Relaxed structures: BeIn on amorphous HfO2

The learned potential PET-MAD made the oxide and the electrode by melting and quenching. DFT then relaxed the atoms toward forces of 0.1 eV/Å.

A periodic stack of oxide and electrode (Be36Hf42In35O84), relaxed in r2SCAN:
197
Lattice="10.5 0 0 0 10.5 0 0 0 27.3504" pbc="T T T"
O 8.939 3.178 0.102
Hf 3.999 5.857 0.086
Hf 5.464 0.328 0.166
O 7.102 9.366 0.633
Hf 6.978 7.182 0.801
O 1.317 2.39 0.876
O 0.216 7.881 1.074
O 5.652 5.844 1.468
O 3.483 4.477 1.593
O 0.642 4.874 1.571
O 4.624 9.697 1.571
O 8.972 0.768 1.709
O 3.303 7.045 1.651
O 1.954 10.044 1.687
O 6.194 1.291 1.963
Hf 10.498 9.734 2
O 8.502 6.474 2.112
Hf 1.999 3.512 2.479
Hf 10.442 6.476 2.492
Hf 7.079 9.885 2.614
O 6.535 7.951 2.739
Hf 3.254 8.831 2.679
O 8.895 8.853 3.043
Hf 4.459 5.655 3.107
O 2.964 1.889 3.361
Hf 4.976 1.764 3.47
Hf 9.181 1.826 3.488
O 1.158 7.893 3.51
O 5.288 3.768 3.609
O 0.182 0.401 3.716
O 0.35 3.15 3.73
O 5.472 10.321 3.942
O 8.078 3.376 4.129
O 2.713 4.856 4.066
Hf 7.929 7.248 4.091
O 4.14 7.442 4.104
O 8.019 0.432 4.447
O 9.569 5.92 4.365
O 2.57 9.871 4.523
O 6.364 5.94 4.614
Hf 1.648 1.226 4.937
Hf 6.404 3.93 5.342
O 5.743 1.957 5.411
Hf 9.717 4.114 5.386
O 6.871 8.405 5.434
Hf 1.397 8.471 5.444
O 9.979 1.929 5.636
O 9.896 8.616 5.648
Hf 5.059 7.443 5.92
Hf 6.192 10.408 5.861
O 2.517 2.622 6.022
Hf 2.607 4.569 6.123
Hf 9.358 10.495 6.112
O 4.769 4.807 6.333
O 2.675 7.061 6.26
O 0.674 4.805 6.456
O 4.709 9.298 6.503
O 1.062 10.412 6.519
O 8.067 4.154 6.618
O 7.718 0.05 7.118
Be 3.033 6.843 7.771
Be 4.62 5.2 7.87
Be 1.113 10.299 8.076
Be 8.028 3.967 8.192
Be 4.928 7.2 8.729
Be 2.734 5.12 8.995
In 10.387 5.133 9.03
In 3.505 9.345 9.023
In 7.265 6.22 9.285
In 0.818 7.922 9.302
In 10.063 1.714 9.454
Be 7.464 2.153 9.463
Be 6.125 3.827 9.473
Be 3.938 3.483 9.656
In 6.437 10.219 9.939
Be 1.596 3.524 9.998
Be 4.737 5.477 10.046
Be 3.151 6.994 9.977
In 2.791 1.324 10.275
In 8.662 8.568 10.265
Be 5.426 1.985 10.413
In 5.066 7.981 11.41
Be 2.289 8.071 11.517
In 0.576 10.146 11.524
In 7.877 2.235 11.942
In 6.132 4.793 12.004
In 2.842 5.269 11.967
In 0.311 3.554 12.22
In 4.827 1.306 12.866
In 7.642 7.777 12.983
In 0.609 7.155 13.203
In 3.047 9.279 13.54
In 8.859 5.168 13.633
Be 4.379 4.523 13.911
In 1.211 1.31 13.958
Be 2.457 3.542 14.027
Be 6.393 3.402 14.116
In 4.943 7.001 14.468
In 9.811 9.536 14.53
In 6.758 10.131 14.54
In 8.814 1.997 14.696
Be 4.385 2.641 14.938
Be 4.247 0.428 15.263
In 1.177 5.317 15.431
Be 1.471 8.089 15.565
Be 7.779 4.171 15.68
Be 5.572 4.639 15.796
Be 3.686 8.757 15.876
Be 2.499 1.976 16.025
Be 2.04 10.202 15.99
Be 3.414 4.064 16.084
In 7.557 6.793 16.17
Be 6.3 2.73 16.471
Be 0.362 1.249 16.586
Be 6.026 0.474 17.085
Be 4.294 2.039 17.233
Be 0.296 9.576 17.171
In 8.284 9.445 17.369
Be 3.868 10.343 17.392
Be 2.392 8.673 17.612
In 9.61 4.804 17.654
In 3.368 6.271 17.675
In 8.623 2.021 17.801
Be 7.102 4.277 17.778
Be 4.858 4.085 17.909
In 1.898 3.42 18.14
In 0.293 7.283 18.079
In 5.511 8.801 18.423
Be 6.048 2.239 18.553
In 1.833 0.52 18.745
In 6.162 6.121 19.127
O 5.921 1.885 20.104
O 8.639 0.192 20.542
Hf 4.409 3.221 20.485
O 6.015 9.254 20.821
O 0.376 5.443 20.934
O 7.893 6.881 21.043
Hf 1.377 3.806 21.23
O 3.175 4.756 21.162
O 5.286 6.689 21.173
Hf 6.836 0.485 21.26
Hf 10.397 0.31 21.373
O 3.097 2.161 21.544
O 0.027 2.305 21.632
O 1.836 10.143 21.884
O 5.573 4.124 21.966
Hf 9.492 6.318 22.001
O 10.168 8.596 22.128
Hf 6.58 7.889 22.183
Hf 4.252 5.765 22.57
O 7.56 1.84 22.674
O 8.911 4.414 22.709
O 5.252 0.686 22.86
Hf 3.3 0.681 22.967
Hf 1.568 8.412 22.961
O 2.506 6.641 23.052
O 7.384 9.723 23.098
Hf 7.083 3.69 23.168
O 1.266 3.787 23.297
O 9.988 0.555 23.362
O 8.209 7.281 23.619
Hf 10.051 2.635 23.744
O 5.222 7.32 23.736
O 3.31 9.243 23.698
O 0.139 6.513 23.774
Hf 9.183 9.141 24.1
O 3.693 4.599 24.204
Hf 6.762 0.836 24.454
O 5.763 2.71 24.633
Hf 1.68 5.36 24.608
O 0.744 9.014 24.625
O 2.815 1.5 24.745
O 7.258 4.945 24.733
O 8.281 2.525 24.898
O 10.164 4.294 25.135
Hf 9.006 6.119 25.204
Hf 4.272 8.367 25.276
O 8.365 10.439 25.416
Hf 3.951 3.087 25.521
O 5.43 10.064 25.576
O 0.287 1.907 25.885
O 2.817 6.898 25.883
O 9.341 8.006 25.87
O 2.321 4.163 26.302
Hf 7.159 3.775 26.373
O 0.461 6.074 26.394
O 2.627 9.423 26.433
Hf 0.879 8.109 26.511
O 6.903 1.602 26.741
O 5.177 4.231 26.736
Hf 1.932 0.786 26.844
O 5.323 7.328 26.76
Hf 9.035 1.162 26.878
O 7.908 5.724 26.952
O 3.858 1.552 27.132
Hf 0.344 3.902 27.066
O 0.083 10.22 27.264

A periodic stack of oxide and electrode (Be36Hf42In35O84), relaxed in r2SCAN:
197
Lattice="10.5 0 0 0 10.5 0 0 0 26.7885" pbc="T T T"
O 9.132 8.033 0.246
Hf 7.163 0.522 0.333
O 4.202 1.305 0.292
O 0.552 1.133 0.35
O 6.65 2.451 0.641
Hf 2.443 7.459 0.697
O 0.888 5.942 0.755
O 3.692 9.092 0.77
O 4.123 6.597 1.524
O 6.83 6.983 1.499
O 4.061 3.427 1.734
Hf 5.393 8.426 1.654
O 8.32 0.935 1.934
O 9.415 3.333 1.927
O 2.245 0.582 2.032
O 5.892 10.375 2.071
Hf 9.807 8.138 2.208
O 1.42 8.277 2.171
Hf 0.036 1.482 2.287
O 6.374 4.644 2.321
Hf 0.251 4.815 2.377
Hf 4.15 1.229 2.463
O 9.207 6.199 2.542
Hf 7.536 2.997 2.751
O 1.249 3.095 2.797
Hf 4.312 5.088 2.86
O 10.33 10.045 2.89
O 2.348 5.513 3.239
O 8.107 8.615 3.171
Hf 7.27 6.279 3.453
O 6.023 1.826 3.633
O 5.602 7.792 3.599
Hf 7.555 0.013 3.802
Hf 1.687 9.627 3.84
O 3.754 10.232 3.852
O 8.731 1.671 4.233
O 3.516 2.375 4.17
O 8.048 4.372 4.201
O 0.253 7.777 4.251
O 0.976 1.204 4.383
O 0.296 4.911 4.427
O 5.391 5.363 4.536
O 2.798 8.009 4.707
Hf 1.684 3.167 4.84
Hf 1.724 6.322 5.077
O 6.072 10.187 5.129
O 8.241 6.73 5.247
Hf 4.675 8.603 5.232
Hf 4.722 1.3 5.455
O 8.678 9.974 5.508
Hf 10.016 1.018 5.841
O 2.832 4.756 5.793
Hf 9.521 8.18 5.772
Hf 9.058 4.789 5.859
O 0.75 9.708 5.877
O 10.261 3.09 6
O 5.21 2.892 6.431
O 3.911 10.111 6.403
Hf 5.078 4.856 6.486
O 0.067 6.294 6.476
O 4.788 7.08 6.562
O 7.253 4.773 6.906
Be 1.081 9.531 7.41
In 2.136 1.786 7.776
Be 0.382 6.963 7.849
Be 3.561 9.868 7.85
Be 4.577 7.2 8.105
Be 7.073 4.968 8.405
Be 2.235 8.02 8.59
Be 0.034 0.665 8.738
In 8.01 1.15 8.662
In 6.521 9.006 8.739
In 9.458 8.833 8.819
In 4.959 1.273 9.197
Be 5.115 5.306 9.237
In 2.85 4.093 9.427
Be 2.085 10.113 9.385
Be 1.162 6.43 9.724
Be 3.996 8.722 9.671
In 9.393 5.363 9.829
Be 3.381 6.584 9.825
Be 5.503 7.142 10.32
Be 5.325 3.479 10.491
Be 6.841 5.377 10.596
In 9.833 2.317 10.819
Be 1.99 8.235 10.795
Be 7.487 7.807 11.134
In 2.127 1.648 11.225
Be 3.379 9.895 11.344
Be 5.584 9.081 11.448
Be 4.655 5.407 11.453
In 10.005 8.006 11.642
In 7.947 10.438 11.62
Be 3.909 7.653 11.77
In 7.382 3.198 12.04
In 2.028 5.657 12.009
Be 3.774 3.474 12.246
In 5.125 1.188 12.317
Be 5.907 7.067 12.584
In 8.251 5.936 12.884
In 1.613 9.361 13.084
In 0.29 1.719 13.746
In 0.241 4.697 13.954
In 4.599 8.878 13.963
In 4.657 5.271 14.107
In 8.067 0.483 14.51
In 3.552 2.342 14.618
In 6.671 3.265 14.813
In 7.127 7.542 15.137
In 10.319 7.388 15.196
Be 0.295 9.879 15.186
Be 2.52 9.098 15.441
Be 1.883 0.802 15.684
Be 4.207 0.044 15.929
In 2.753 6.404 15.939
In 9.318 3.335 16.083
Be 5.964 1.318 16.248
Be 6.422 9.761 16.246
Be 8.863 9.286 16.363
Be 10.224 0.814 16.641
In 6.614 5.347 17.041
In 4.699 8.108 17.19
Be 7.864 0.685 17.308
Be 7.125 2.743 17.439
In 0.68 5.146 17.358
In 4.486 3.09 17.612
In 1.561 2.344 17.848
In 1.797 9.714 17.765
In 9.037 7.035 18.003
Be 9.175 2.035 18.221
In 9.471 9.765 18.935
O 9.249 2.644 19.646
O 6.461 10.123 19.699
Hf 8.256 4.576 19.764
O 4.654 2.324 20.111
Hf 7.48 1.336 20.159
Be 5.802 6.32 20.372
Hf 2.871 1.729 20.589
O 4.859 5.112 20.627
O 4.932 7.602 20.712
O 7.037 3.33 20.757
O 7.286 6.19 20.809
O 3.442 10.227 20.975
O 9.845 4.625 21.117
O 1.642 6.314 21.108
Hf 5.33 9.609 21.14
O 1.048 0.623 21.285
Hf 0 2.64 21.319
O 1.881 3.295 21.418
Be 2.028 9.884 21.428
Hf 3.492 6.315 21.591
O 8.874 1.278 21.824
Hf 5.189 3.396 21.764
O 6.236 0.874 21.908
O 9.356 7.862 22.034
Hf 10.01 9.848 22.164
Hf 0.085 6.146 22.316
O 1.434 8.8 22.289
O 3.705 2.124 22.566
Hf 7.49 7.133 22.677
O 3.781 4.712 22.894
O 6.066 8.756 22.9
O 8.709 5.554 23.239
O 0.406 2.423 23.324
O 3.581 7.306 23.349
O 6.356 3.065 23.433
Hf 7.421 1.217 23.519
O 6.165 5.807 23.496
O 8.52 9.967 23.521
Hf 2.337 3.154 23.666
O 1.126 5.037 23.688
O 0.402 10.08 24.173
Hf 2.013 8.426 24.282
Hf 7.567 4.385 24.422
O 0.156 7.346 24.392
O 8.551 2.587 24.596
Hf 4.363 5.746 24.667
O 7.798 7.87 24.697
Hf 5.488 9.116 24.845
O 3.568 9.646 24.88
O 6.291 0.504 25.046
O 2.074 1.594 25.113
Hf 9.465 9.015 25.229
Hf 10.435 1.783 25.264
O 3.607 3.928 25.334
Hf 0.35 5.537 25.588
O 2.529 6.626 25.56
O 5.336 7.254 25.676
O 0.38 3.623 25.849
O 6.082 4.798 25.882
O 8.749 5.446 25.885
O 8.879 0.305 26.032
O 1.387 8.946 26.256
Hf 7.347 6.836 26.416
Hf 2.425 0.261 26.67
O 6.521 9.076 26.744
Hf 4.895 3.205 26.764

A periodic stack of oxide and electrode (Be36Hf42In35O84), relaxed in r2SCAN:
197
Lattice="10.5 0 0 0 10.5 0 0 0 26.7516" pbc="T T T"
Hf 2.998 10.184 0.042
O 1.375 0.931 0.237
O 8.036 3.196 0.537
Hf 1.485 4.703 0.461
Hf 6.398 9.702 0.58
O 7.798 5.815 1.008
O 10.366 6.323 0.964
O 5.002 2.913 1.213
O 0.137 3.326 1.163
O 2.401 6.374 1.346
O 7.86 8.302 1.282
O 4.94 6.217 1.393
O 4.519 0.243 1.46
O 10.245 9.596 1.639
Hf 6.835 2.023 1.659
Hf 0.143 1.234 1.762
Hf 9.015 4.468 1.933
O 2.389 9.536 1.93
O 7.638 0.194 1.987
O 2.796 4.016 2.033
Hf 1.108 7.98 1.95
O 5.572 8.623 2.161
Hf 6.64 6.844 2.368
O 1.772 1.538 2.755
O 8.556 2.627 2.933
Hf 3.788 2.447 2.983
Hf 3.617 5.678 3.031
Hf 4.048 9.448 3.138
Hf 8.784 9.485 3.169
O 5.761 1.687 3.414
O 10.278 5.054 3.445
O 7.56 5.18 3.393
O 2.801 7.691 3.47
O 10.464 7.869 3.646
O 10.124 0.569 3.74
O 7.877 7.828 3.82
O 4.685 3.997 4.041
O 5.304 6.523 4.001
O 3.66 0.669 4.203
Hf 1.506 0.945 4.726
O 2.437 2.881 4.746
O 2.386 5.455 4.697
Hf 9.058 6.353 4.679
O 7.771 0.222 4.75
Hf 8.768 2.037 4.87
O 5.261 9.245 4.881
Hf 5.748 0.789 5.211
Hf 6.632 4.548 5.17
Hf 0.669 4.299 5.28
Hf 1.799 7.56 5.301
O 1.627 9.559 5.313
O 8.949 4.216 5.416
O 0.153 2.26 5.575
O 6.95 2.571 5.61
O 0.192 6.348 5.869
O 7.354 6.32 5.864
Hf 5.377 7.4 5.905
Hf 3.606 3.849 6.159
O 3.466 7.456 6.307
O 5.119 5.178 6.377
O 4.557 1.951 6.466
O 1.743 4.206 6.993
Be 3.78 1.796 7.798
Be 1.979 3.202 8.145
In 6.009 8.979 8.395
In 10.166 1.192 8.675
Be 2.171 1.323 9.193
In 9.625 7.402 9.266
In 7.503 0.675 9.623
In 3.961 3.711 9.712
In 1.795 9.067 9.876
In 4.352 0.308 9.991
In 1.58 5.771 10.048
In 4.174 7.304 10.185
Be 1.265 2.987 10.257
In 7.162 7.734 10.833
Be 0.962 0.797 10.883
In 8.414 5.03 10.992
Be 2.764 1.874 11.317
In 6.378 2.706 11.335
In 9.566 2.516 11.628
In 9.502 9.695 11.613
In 5.539 5.511 12.066
Be 4.073 3.307 12.341
In 10.324 6.877 12.382
In 5.745 9.6 12.537
Be 7.741 0.813 12.646
Be 4.292 1.174 12.601
In 1.637 4.011 12.702
In 2.726 7.648 12.763
In 1.794 0.267 13.184
Be 9.563 0.739 13.925
Be 3.779 4.923 13.866
In 8.197 5.596 14.386
Be 4.202 0.015 14.528
Be 4.66 8.341 14.498
Be 5.393 6.207 14.555
In 4.946 2.638 14.707
In 9.35 8.584 14.741
In 7.92 2.723 14.752
Be 3.296 6.679 15.023
Be 6.824 7.765 15.045
Be 2.508 9.051 14.998
In 0.794 5.947 15.189
In 0.579 2.644 15.276
In 6.912 10.307 15.257
Be 0.605 10.429 15.398
Be 9.287 0.938 16.201
Be 4.401 5.087 16.227
Be 4.941 7.231 16.292
Be 4.262 9.293 16.375
Be 6.618 5.991 16.593
Be 4.328 0.908 16.669
Be 2.354 10.242 16.885
Be 4.086 3.029 17.073
Be 0.665 1.101 17.481
In 9.004 6.131 17.511
In 10.468 9.001 17.519
In 1.952 4.346 17.593
In 2.797 7.544 17.639
In 6.469 3.717 17.703
In 7.524 0.744 18.041
In 6.401 8.251 17.957
Be 2.806 1.518 18.103
In 9.391 3.075 18.198
Be 3.888 10.133 18.44
Be 5.065 1.637 18.602
Be 0.795 6.513 18.701
Be 1.671 10.438 19.074
Be 3.792 3.185 19.181
Be 1.295 2.435 19.265
Be 5.779 10.154 19.506
Be 3.61 1.003 20.037
O 3.974 4.215 20.308
O 0.871 6.539 20.258
O 3.725 7.585 20.26
O 6.522 6.053 20.429
O 1.053 9.86 20.456
O 1.072 2.684 20.801
O 9.008 8.243 20.852
O 6.098 9.788 21.018
Hf 1.108 4.682 21.138
Hf 4.496 6.027 21.098
O 6.759 2.787 21.229
Hf 7.182 7.893 21.265
O 9.083 1.106 21.43
Hf 7.668 4.61 21.374
Hf 0.388 8.118 21.434
Hf 3.883 9.159 21.454
O 3.245 0.848 21.582
Hf 0.483 0.903 21.637
O 9.639 4.842 21.602
Hf 4.781 2.925 21.809
Hf 7.164 0.859 21.942
O 2.792 5.502 22.159
O 5.247 7.595 22.371
O 5.567 4.733 22.526
O 2.205 8.61 22.467
O 7.699 6.326 22.681
O 5.419 1.408 22.916
O 10.353 9.678 23.035
O 0.967 4.135 23.133
O 0.254 6.926 23.141
O 7.391 9.139 23.057
O 1.326 1.521 23.408
O 8.042 3.906 23.473
O 4.385 9.691 23.483
Hf 3.389 0.945 23.684
O 3.668 3.15 23.68
O 7.865 1.047 23.845
Hf 9.816 5.121 23.801
Hf 2.523 4.936 24.12
Hf 6.671 5.305 24.208
Hf 5.753 8.516 24.22
Hf 1.431 8.252 24.425
Hf 8.888 9.811 24.417
O 3.017 6.95 24.534
O 2.141 10.155 24.835
O 9.821 3.302 25.083
O 5.581 6.696 25.144
O 8.427 5.937 25.173
Hf 0.687 1.855 25.259
Hf 7.966 2.45 25.309
O 6.148 3.622 25.272
O 0.902 5.51 25.343
O 10.05 8.403 25.431
O 7.346 8.922 25.608
O 9.464 0.83 25.749
O 3.962 1.206 25.652
O 2.099 3.197 25.863
Hf 4.389 3.09 26.083
O 3.578 4.987 26.059
O 4.735 8.914 26.178
O 6.687 1.111 26.549
Hf 3.844 6.966 26.495
O 2.135 8.269 26.534
Hf 8.886 7.209 26.641

A periodic stack of oxide and electrode (Be36Hf42In35O84), relaxed in r2SCAN:
197
Lattice="10.5 0 0 0 10.5 0 0 0 26.6091" pbc="T T T"
O 9.453 0.367 0.06
Hf 5.385 4.601 0.128
O 4.622 0.597 0.185
Hf 2.961 7.257 0.184
Hf 3.019 2.117 0.389
Hf 7.212 7.331 0.648
O 1.08 1.505 0.666
O 8.924 6.058 0.976
O 7.072 10.413 0.977
O 8.829 3 1.078
O 1.224 6.561 1.238
O 3.005 9.003 1.331
O 3.814 5.854 1.485
Hf 6.993 1.996 1.611
O 5.136 3.044 1.553
O 5.499 7.957 1.649
O 6.572 5.521 1.736
O 0.561 9.6 1.763
Hf 4.9 9.935 1.795
O 2.622 3.562 1.874
Hf 9.068 9.751 1.951
O 3.202 1.032 2.292
Hf 8.704 4.646 2.357
O 7.992 8.107 2.491
Hf 1.877 5.341 2.713
O 8.515 0.924 2.836
O 0.115 4.079 2.837
O 5.712 1.003 2.992
O 7.367 3.315 3.111
Hf 5.14 6.174 3.077
Hf 2.01 10.097 3.126
Hf 4.015 2.813 3.319
O 4.13 9.551 3.735
O 3.273 6.414 4.018
O 0.941 1.042 4.058
O 5.287 4.389 4.099
O 9.552 9.348 4.144
O 8.364 5.67 4.178
O 2.471 3.92 4.345
O 0.765 6.005 4.37
Hf 0.584 2.928 4.469
Hf 7.808 7.976 4.465
O 5.796 7.384 4.552
Hf 8.624 0.704 4.858
O 9.16 2.706 4.923
O 1.912 8.923 4.894
O 7.112 9.768 4.906
Hf 5.318 0.403 5.043
O 3.949 1.77 4.979
Hf 7.083 3.681 5.134
Hf 3.881 8.159 5.348
O 6.871 1.726 5.493
Hf 9.76 5.69 5.831
Hf 2.277 5.381 5.873
O 9.042 7.61 6.019
Hf 0.24 8.83 6.056
O 0.603 4.157 6.152
O 4.658 9.58 6.362
O 9.679 0.067 6.478
O 8.179 4.633 6.542
O 3.64 6.697 6.723
O 0.89 6.864 6.7
In 5.38 3.745 7.844
Be 10.233 0.357 7.885
Be 7.852 4.454 8.044
Be 3.617 5.98 8.129
Be 0.981 6.948 8.278
In 1.677 1.839 8.396
Be 3.064 3.858 8.363
Be 1.249 9.547 8.692
In 9.241 2.487 9.329
Be 1.871 5.259 9.334
In 6.412 6.248 9.36
In 9.725 5.446 9.492
In 9.668 8.489 9.487
Be 4.106 2.222 9.568
In 6.57 1.557 9.781
In 4.119 10.017 9.797
Be 4.082 4.855 10.018
Be 0.071 0.358 10.134
In 2.932 7.357 10.255
In 6.92 9.071 10.267
Be 2.394 3.332 10.422
Be 1.605 9.406 10.835
Be 2.261 1.093 10.85
Be 0.596 2.406 11.331
Be 9.228 1.265 11.685
Be 9.237 9.596 11.906
In 1.204 5.101 12.001
In 8.807 6.604 12.047
In 5.852 5.189 12.053
In 4.467 2.399 12.179
Be 0.684 0.33 12.296
In 7.521 2.826 12.648
Be 2.719 10.157 12.6
Be 2.087 1.817 12.949
In 5.28 9.622 12.851
In 0.854 8.134 12.971
Be 7.605 8.631 13.049
Be 7.835 0.271 13.097
In 10.45 2.753 13.89
In 3.503 5.473 13.929
Be 6.018 1.292 14.127
Be 3.698 0.951 14.297
Be 1.606 0.284 14.382
In 6.115 7.043 14.545
In 8.749 5.125 14.659
In 3.249 8.382 14.771
Be 2.048 2.15 15.356
In 8.477 9.195 15.428
In 4.477 3.136 15.515
In 7.973 1.973 15.851
In 1.464 4.605 15.949
In 0.425 7.499 15.867
Be 2.832 0.206 16.21
In 5.713 10.417 16.244
In 0.04 0.516 16.363
In 6.749 4.476 16.856
Be 2.372 8.71 17.116
Be 4.511 8.321 17.293
In 6.971 7.429 17.445
In 3.854 5.862 17.627
In 9.584 5.463 17.755
Be 1.8 0.004 18.12
Be 3.931 10.314 18.073
Be 0.568 8.768 18.203
In 4.938 2.191 18.31
In 1.263 2.786 18.258
Be 3.041 8.802 19.144
Be 5.54 8.969 19.076
O 8.944 1.594 19.338
Be 3.453 3.805 19.393
O 10.128 8.752 19.436
Be 2.741 1.013 19.643
Be 5.916 4.427 19.729
Hf 10.261 0.247 19.856
Hf 7.324 1.831 20.432
O 7.234 3.875 20.406
O 1.562 5.879 20.517
Hf 10.325 7.038 20.55
O 3.314 8.244 20.581
O 5.95 8.974 20.551
O 5.567 5.675 20.662
O 3.254 4.131 20.947
Hf 3.6 6.273 20.915
O 8.304 7.364 21.031
O 2.936 0.904 21.174
O 5.573 1.001 21.163
O 8.436 10.432 21.197
Hf 1.158 4.018 21.424
O 9.654 5.28 21.541
Hf 7.478 5.553 21.633
Hf 4.29 9.839 21.575
O 0.444 0.586 21.765
Hf 4.272 2.495 21.832
Hf 7.337 8.84 22.026
O 0.579 7.922 22.08
O 7.681 2.062 22.427
O 10.334 3.015 22.695
Hf 9.337 1.01 22.941
O 2.461 2.865 22.928
O 3.57 6.633 22.933
O 6.692 6.958 22.904
O 1.354 5.194 23.114
O 2.615 9.348 23.099
Hf 1.975 0.765 23.218
O 5.258 3.529 23.193
O 5.454 9.136 23.163
O 4.118 0.911 23.283
O 7.813 4.569 23.413
Hf 1.656 7.482 23.642
Hf 9.789 4.791 23.682
O 8.385 9.744 23.66
Hf 6.852 2.795 24.207
O 10.063 6.758 24.23
O 0.316 0.508 24.428
Hf 5.383 7.175 24.41
Hf 2.761 4.376 24.551
O 6.382 0.842 24.808
O 8.793 2.064 24.755
Hf 4.586 10.279 24.887
O 3.885 8.338 25.304
O 2.629 0.514 25.367
O 4.211 5.757 25.418
O 1.833 6.051 25.406
O 1.584 3.212 25.611
O 6.404 8.66 25.615
Hf 7.839 10.105 25.564
O 4.085 3.301 25.737
O 9.93 4.579 25.677
O 1.195 8.318 25.664
O 6.57 6.109 25.775
Hf 10.118 2.571 26.238
O 6.751 3.26 26.187
Hf 10.34 6.63 26.228
Hf 0.923 10.218 26.298
O 8.907 8.392 26.577

A periodic stack of oxide and electrode (Be36Hf42In35O84), relaxed in r2SCAN:
197
Lattice="10.5 0 0 0 10.5 0 0 0 27.1714" pbc="T T T"
Hf 5.554 3.787 0.06
Hf 4.482 10.068 0.082
Hf 0.968 1.125 0.324
Hf 10.192 8.668 0.447
O 9.494 2.081 0.645
Hf 7.568 1.098 0.765
O 7.739 5.01 0.781
O 5.513 1.84 1.028
O 0.012 4.41 1.168
O 8.736 7.465 1.221
O 1.104 9.832 1.346
O 8.815 10.048 1.377
O 2.452 5.281 1.56
O 6.261 9.998 1.67
O 0.739 7.449 1.825
O 3.687 9.165 1.808
O 6.452 7.07 1.856
O 5.452 4.336 2.078
O 0.999 1.848 2.196
O 7.66 2.455 2.381
Hf 7.767 8.704 2.52
Hf 9.716 2.874 2.624
Hf 7.072 5.386 2.706
Hf 0.938 5.562 2.726
Hf 1.94 8.765 2.873
O 3.828 1.097 2.973
Hf 5.443 2.505 3.023
Hf 4.944 9.911 3.313
O 9.119 4.76 3.402
O 1.093 3.75 3.678
Hf 2.177 2.002 3.844
O 1.316 10.364 3.951
O 6.399 8.79 4.124
O 9.028 9.143 4.115
O 6.142 0.981 4.22
O 1.361 7.016 4.248
O 3.611 8.774 4.326
O 9.288 1.802 4.385
O 3.903 3.098 4.383
O 7.534 6.511 4.403
O 6.562 3.662 4.554
Hf 10.289 0.165 5.227
O 4.779 5.733 5.241
Hf 8.795 5.193 5.406
Hf 7.449 1.9 5.478
O 1.28 1.752 5.64
Hf 4.361 7.547 5.73
Hf 7.782 8.397 5.689
O 0.261 5.014 5.886
Hf 4.829 3.922 5.961
O 8.161 0.003 6.145
O 9.19 6.989 6.225
Hf 0.864 7.07 6.277
O 0.356 9.094 6.365
O 8.414 3.56 6.531
O 5.979 8.224 6.638
O 5.924 2.282 6.841
O 2.751 7.396 6.768
Hf 0.995 3.341 6.868
O 3 3.765 6.856
Be 8.46 0.217 7.731
Be 8.828 2.824 7.827
Be 0.001 9.467 7.839
Be 6.412 1.877 8.253
Be 3.062 4.027 8.38
Be 10.33 1.492 8.462
Be 8.631 8.563 8.757
In 6.041 7.992 8.975
In 5.342 5.083 9.107
In 0.88 5.689 9.06
In 1.876 0.118 9.223
Be 8.217 1.527 9.449
Be 1.493 2.923 9.515
Be 0.164 8.246 9.595
Be 9.528 10.26 9.649
In 8.361 6.14 9.716
Be 7.3 10.1 9.727
In 3.075 7.776 9.764
In 4.725 0.132 9.901
In 9.588 3.482 10.322
In 6.303 2.744 10.665
Be 8.774 8.604 10.904
In 2.905 4.74 11.048
Be 8.377 0.467 11.45
In 2.627 1.82 11.565
In 0.43 6.862 11.705
In 0.416 10.081 11.845
In 6.072 5.95 11.924
Be 8.3 7.04 12.409
In 6.719 9.24 12.438
In 3.931 8.296 12.727
In 9.742 3.724 13.165
In 4.667 0.705 13.532
In 6.388 3.174 13.476
In 3.82 5.293 13.763
Be 9.874 6.327 13.798
Be 7.841 5.458 13.929
In 9.031 0.761 14.077
In 1.297 8.637 14.131
In 1.569 2.118 14.173
In 8.536 8.287 14.629
Be 8.248 3.279 15.231
Be 9.323 5.238 15.559
In 1.44 4.747 15.686
Be 0.192 6.927 15.737
In 4.545 3.175 15.83
Be 3.023 0.78 15.919
In 4.713 9.374 16.034
Be 0.689 0.692 16.08
In 6.751 5.999 16.143
In 3.795 6.634 16.491
Be 9.006 1.518 16.59
Be 1.952 2.44 16.896
In 7.333 10.159 16.929
Be 9.456 3.614 16.982
In 1.578 8.611 17.179
In 9.107 7.846 17.535
Be 10.03 5.531 17.669
Be 9.935 10.287 17.658
In 7.073 2.863 17.821
Be 1.812 0.429 17.908
Be 5.435 4.808 17.921
Be 0.139 1.826 17.983
In 4.347 1.185 18.115
Be 0.782 3.806 18.268
Be 7.703 5.636 18.518
In 3.087 4.558 18.553
Be 9.383 3.49 19.121
Be 1.887 2.251 19.265
Be 5.056 3.185 19.539
Be 9.183 6.725 19.922
O 7.718 5.992 20.02
Hf 1.93 10.322 20.414
O 0.035 6.248 20.618
O 9.216 3.753 20.666
O 2.208 1.81 20.783
Hf 0.667 4.394 20.844
O 8.957 8.098 20.778
O 5.138 2.994 21.112
O 5.146 7.315 21.124
O 2.091 8.34 21.148
O 7.513 1.613 21.178
Hf 7.317 3.82 21.247
O 6.666 9.632 21.175
O 0.081 10.018 21.215
O 3.89 10.208 21.278
Hf 7.075 7.517 21.475
Hf 5.659 0.837 21.748
O 2.574 4.897 21.782
Hf 0.262 7.92 21.822
Hf 8.566 10.402 21.886
Hf 3.207 2.968 22.105
Hf 3.949 8.386 22.151
O 7.137 5.674 22.418
O 0.758 3.132 22.507
O 8.035 8.607 23.092
O 4.326 1.66 23.163
O 7.184 3.36 23.197
O 0.456 6.172 23.22
O 9.482 0.863 23.34
O 6.834 0.44 23.423
Hf 2.399 5.57 23.73
O 4.513 5.813 23.73
O 0.151 8.594 23.732
O 2.748 7.703 23.759
O 5.078 8.843 23.771
Hf 0.31 2.078 24.103
O 2.776 3.55 24.07
Hf 6.377 5.125 24.213
O 1.951 0.753 24.306
Hf 6.952 9.229 24.743
Hf 7.226 1.994 24.776
O 6.516 7.121 24.77
Hf 9.883 6.819 24.888
O 9.143 2.822 25.01
Hf 1.556 9.308 24.991
O 5.569 3.324 25.095
Hf 3.614 1.952 25.213
Hf 4.426 7.33 25.27
O 8.202 5.458 25.456
O 5.139 0.707 25.649
O 2.819 5.923 25.735
O 0.202 5.189 25.82
O 8.571 8.128 25.919
O 7.66 0.314 25.976
O 0.692 7.73 26.099
O 3.279 8.871 26.07
O 1.087 2.736 26.15
O 0.199 10.285 26.18
O 5.496 5.705 26.457
O 5.79 8.545 26.543
O 7.335 2.839 26.716
Hf 9.21 3.982 26.706
O 3.613 3.417 26.798
O 2.895 0.85 26.92
Hf 1.941 4.597 26.948
Hf 7.198 6.856 26.957
